Relaxed structures from a DFT study of gaseous InMe2(NC4H8); name: dimethyl(pyrrolidino)indium

They can include metastable forms and fragments. An ion may have rearranged or come apart. Learned potentials proposed many of the starting structures.

The neutral form of InMe2(NC4H8) (6 C, 14 H, 1 In and 1 N atoms, singlet), relaxed in ωB97X-D3(BJ):
22
pbc="F F F"
In -1.189 0.323 1.171
C -0.364 0.864 3.068
H -0.012 1.907 3.039
H 0.504 0.225 3.295
H -1.094 0.765 3.884
C -3.153 -0.23 0.531
H -3.855 -0.321 1.371
H -3.116 -1.193 -0.002
H -3.544 0.524 -0.171
C 2.241 -0.568 -1.023
C 1.141 -0.994 -2.027
C -0.047 -0.06 -1.705
N 0.164 0.346 -0.328
C 1.592 0.58 -0.218
H 2.499 -1.403 -0.355
H 3.17 -0.249 -1.522
H 0.855 -2.045 -1.866
H 1.466 -0.902 -3.076
H -1.027 -0.546 -1.838
H -0.021 0.817 -2.387
H 1.872 1.553 -0.674
H 1.918 0.608 0.834

The cation of InMe2(NC4H8) (6 C, 14 H, 1 In and 1 N atoms, charge +1, doublet), relaxed in ωB97X-D3(BJ):
22
pbc="F F F"
In -0.22 -1.167 -1.666
C -2.203 -0.765 -2.225
H -2.345 0.321 -2.337
H -2.455 -1.258 -3.173
H -2.888 -1.129 -1.444
C 1.671 -2.065 -1.825
H 1.692 -2.803 -2.638
H 2.43 -1.294 -2.029
H 1.926 -2.567 -0.88
C 1.028 1.382 1.946
C -0.496 1.445 2.101
C -0.984 1.025 0.712
N 0.024 0.127 0.18
C 1.211 0.181 1.013
H 1.41 2.295 1.463
H 1.561 1.258 2.898
H -0.866 2.437 2.394
H -0.842 0.721 2.856
H -1.032 1.89 0.018
H -1.978 0.548 0.671
H 2.116 0.19 0.384
H 1.241 -0.773 1.58

The anion of InMe2(NC4H8) (6 C, 14 H, 1 In and 1 N atoms, charge -1, doublet), relaxed in ωB97X-D3(BJ):
22
pbc="F F F"
In -1.606 0.135 1.043
C -2.644 -1.723 0.421
H -1.937 -2.572 0.477
H -3.014 -1.651 -0.615
H -3.504 -1.944 1.076
C -0.766 0.028 3.093
H -1.558 -0.126 3.846
H -0.223 0.952 3.354
H -0.058 -0.818 3.154
C 2.242 0.841 -1.054
C 1.459 0.099 -2.166
C -0.002 0.123 -1.655
N 0.117 0.213 -0.219
C 1.145 1.207 -0.025
H 2.99 0.175 -0.594
H 2.779 1.729 -1.433
H 1.811 -0.941 -2.263
H 1.568 0.578 -3.156
H -0.579 -0.769 -1.956
H -0.52 1.01 -2.102
H 0.788 2.247 -0.242
H 1.513 1.207 1.016

The neutral form of InMe(NC4H8) (5 C, 11 H, 1 In and 1 N atoms, doublet), relaxed in ωB97X-D3(BJ):
18
pbc="F F F"
In 0.669 1.459 1.701
C 0.43 3.376 0.683
H -0.645 3.594 0.597
H 0.861 3.29 -0.327
H 0.929 4.189 1.226
C 0.359 -2.191 -0.282
C -0.062 -1.2 -1.396
C -0.731 -0.035 -0.634
N -0.175 -0.101 0.71
C -0.118 -1.518 1.023
H 1.453 -2.314 -0.267
H -0.081 -3.192 -0.416
H -0.744 -1.655 -2.131
H 0.82 -0.839 -1.948
H -0.552 0.947 -1.1
H -1.83 -0.19 -0.609
H 0.544 -1.718 1.881
H -1.126 -1.902 1.289

The cation of InMe(NC4H8) (5 C, 11 H, 1 In and 1 N atoms, charge +1, singlet), relaxed in ωB97X-D3(BJ):
18
pbc="F F F"
In 0.095 1.833 0.661
C 0.523 3.783 1.219
H -0.398 4.272 1.567
H 0.934 4.32 0.352
H 1.267 3.763 2.029
C 0.383 -2.27 -0.148
C -0.163 -1.73 -1.493
C -0.876 -0.415 -1.141
N -0.192 0.016 0.092
C 0.027 -1.199 0.9
H 1.472 -2.41 -0.201
H -0.059 -3.238 0.124
H -0.852 -2.433 -1.981
H 0.661 -1.536 -2.193
H -0.797 0.346 -1.933
H -1.947 -0.589 -0.938
H 0.821 -1.045 1.647
H -0.9 -1.468 1.436

The anion of InMe(NC4H8) (5 C, 11 H, 1 In and 1 N atoms, charge -1, singlet), relaxed in ωB97X-D3(BJ):
18
pbc="F F F"
In 0.926 1.366 1.952
C 0.43 3.113 0.566
H -0.663 3.222 0.423
H 0.882 2.963 -0.435
H 0.819 4.067 0.97
C 0.369 -2.093 -0.298
C -0.038 -1.041 -1.36
C -0.75 0.058 -0.526
N -0.214 -0.066 0.806
C -0.167 -1.488 1.026
H 1.466 -2.193 -0.248
H -0.046 -3.095 -0.509
H -0.688 -1.463 -2.148
H 0.852 -0.621 -1.857
H -0.6 1.07 -0.932
H -1.852 -0.144 -0.55
H 0.46 -1.739 1.9
H -1.184 -1.916 1.22
